Relaxed point defects in Li2BaSnS4 (I-42m)

Each is one defect in a periodic cell, named by the atoms that it adds and removes. Nearby atoms may have rearranged, and its site needn't be the most stable one. Unless it was free, the lattice is the bulk crystal's, which may come from another functional.

One interstitial H atom (Ba6HLi12S24Sn6, charge +1), loosely relaxed in HSE06:
49
Lattice="-6.7999 0 8.2962 -6.7999 0 -8.2962 -3.4 -10.1999 -4.1481" pbc="T T T"
H -10.039 -8.498 -10.268
S -8.914 -8.895 -9.593
S -8.823 -4.778 -6.896
S -11.596 -8.839 -6.837
Li -6.769 -10.191 -6.213
Li -10.171 -6.805 -6.199
Li -6.78 -3.429 -6.22
S -8.18 -1.4 -5.562
S -8.129 -8.181 -5.545
S -12.23 -5.485 -5.529
S -5.392 -5.444 -5.544
Sn -13.614 -6.84 -4.132
Sn -6.773 -6.801 -4.147
Ba -10.214 -3.439 -4.142
Sn -6.936 -0.142 -4.002
S -12.232 -1.395 -2.768
S -12.272 -8.209 -2.699
S -5.357 -8.165 -2.744
S -14.98 -5.46 -2.726
S -8.149 -5.457 -2.741
S -5.396 -1.376 -2.718
Li -3.532 -6.454 -2.209
Li -10.196 -6.823 -2.072
Li -13.595 -3.433 -2.116
Li -6.832 -3.402 -2.054
Li -10.235 -0.02 -2.052
S -8.812 -8.835 -1.411
S -11.555 -4.78 -1.414
S -4.844 -4.698 -1.369
S -2.051 -2.071 -1.448
S -8.822 -2.023 -1.396
Ba -6.821 -6.806 0.018
Ba -13.553 -6.746 0.03
Sn -10.185 -3.418 -0.01
Sn -3.398 -3.396 0.016
Ba -6.768 -0.002 0.036
S -11.565 -8.85 1.371
S -8.826 -4.776 1.407
S -11.566 -2.032 1.375
S -4.741 -2.031 1.433
Li -10.048 -0.145 1.862
Li -10.185 -6.826 2.072
Li -6.767 -3.431 2.053
Li -3.401 -0.004 2.09
S -8.123 -1.409 2.718
S -8.198 -8.203 2.78
Ba -10.186 -3.381 4.115
Sn -6.786 -0.014 4.123
Ba -6.841 -0.112 8.172

One interstitial H atom (Ba6HLi12S24Sn6, atomic moments summing to 0.7 μB), relaxed in HSE06:
49
Lattice="-6.7999 0 8.2962 -6.7999 0 -8.2962 -3.4 -10.1999 -4.1481" pbc="T T T"
H -10.916 -8.671 -10.142
S -8.749 -8.902 -9.631
S -11.576 -8.872 -6.907
S -8.825 -4.775 -6.917
Li -6.794 -10.186 -6.261
Li -10.217 -6.815 -6.285
Li -6.77 -3.424 -6.246
S -8.237 -8.18 -5.704
S -12.218 -5.45 -5.565
S -5.421 -5.406 -5.623
S -8.101 -1.446 -5.507
Ba -10.177 -10.192 -4.153
Sn -13.58 -6.816 -4.155
Sn -6.889 -6.766 -4.239
Ba -10.199 -3.418 -4.148
Sn -6.757 -0.068 -4.084
S -14.931 -5.419 -2.759
S -12.203 -1.369 -2.761
S -12.209 -8.173 -2.743
S -8.216 -5.381 -2.737
S -5.394 -1.423 -2.683
S -5.245 -8.294 -2.539
Li -10.187 -6.78 -2.08
Li -13.581 -3.396 -2.093
Li -6.815 -3.417 -2.076
Li -10.183 -0.012 -2.076
Li -3.302 -6.665 -2.021
S -8.793 -8.84 -1.423
S -11.571 -4.757 -1.408
S -4.759 -4.776 -1.403
S -8.815 -2.021 -1.391
S -2.013 -2.037 -1.42
Sn -10.174 -10.197 -0.013
Ba -13.573 -6.802 0.004
Ba -6.806 -6.806 0.008
Sn -10.18 -3.411 -0.009
Sn -3.388 -3.395 -0.009
Ba -13.558 -0.067 -0.027
S -11.533 -8.834 1.405
S -8.808 -4.771 1.401
S -11.529 -2.026 1.398
S -4.745 -2.029 1.405
Li -10.198 -6.791 2.069
Li -6.778 -3.403 2.06
Li -10.138 -0.033 2.053
Li -3.336 -0.082 2.171
S -8.137 -1.381 2.746
S -8.165 -8.179 2.753
Ba -10.202 -3.413 4.128

One interstitial H atom (Ba6HLi12S24Sn6, charge -1), loosely relaxed in HSE06:
49
Lattice="-6.7999 0 8.2962 -6.7999 0 -8.2962 -3.4 -10.1999 -4.1481" pbc="T T T"
S -8.778 -8.819 -9.708
Sn -10.154 -10.168 -8.278
S -8.788 -4.708 -6.893
S -11.317 -8.718 -6.783
Li -13.567 -10.109 -6.607
Li -6.779 -10.186 -6.219
Li -10.087 -6.71 -6.164
Li -6.72 -3.388 -6.225
S -8.104 -8.141 -5.554
S -5.372 -5.413 -5.558
S -8.033 -1.397 -5.557
S -12.197 -5.402 -5.532
Sn -13.617 -6.778 -4.191
Ba -10.189 -10.168 -4.149
Sn -6.752 -6.777 -4.149
Ba -10.193 -3.277 -4.15
S -5.382 -8.153 -2.759
S -12.267 -8.126 -2.768
S -8.153 -5.404 -2.788
S -5.382 -1.358 -2.733
Li -10.271 -6.705 -2.166
Li -13.582 -10.186 -2.12
Li -3.384 -6.792 -2.065
Li -13.631 -3.388 -2.107
Li -6.786 -3.408 -2.063
Li -6.783 -10.109 -1.726
S -9.039 -8.71 -1.546
S -8.797 -1.995 -1.455
S -4.781 -4.786 -1.364
S -11.587 -4.724 -1.425
S -2.029 -2.03 -1.4
Sn -10.211 -10.169 -0.069
Sn -10.153 -3.381 -0.052
H -6.784 -9.672 -0.016
Ba -6.787 -7.064 -0.009
Ba -13.59 -6.785 -0.005
Sn -3.414 -3.381 0.004
Ba -13.584 -0.014 -0.004
S -8.795 -4.773 1.337
S -11.567 -8.825 1.387
S -11.511 -2.032 1.377
S -4.747 -2.002 1.43
Li -10.173 -6.791 2.019
Li -6.774 -3.415 2.019
S -8.19 -8.167 2.732
S -8.193 -1.379 2.711
Ba -10.187 -3.384 4.147
S -8.176 -5.416 5.535
S -5.54 -1.376 5.535
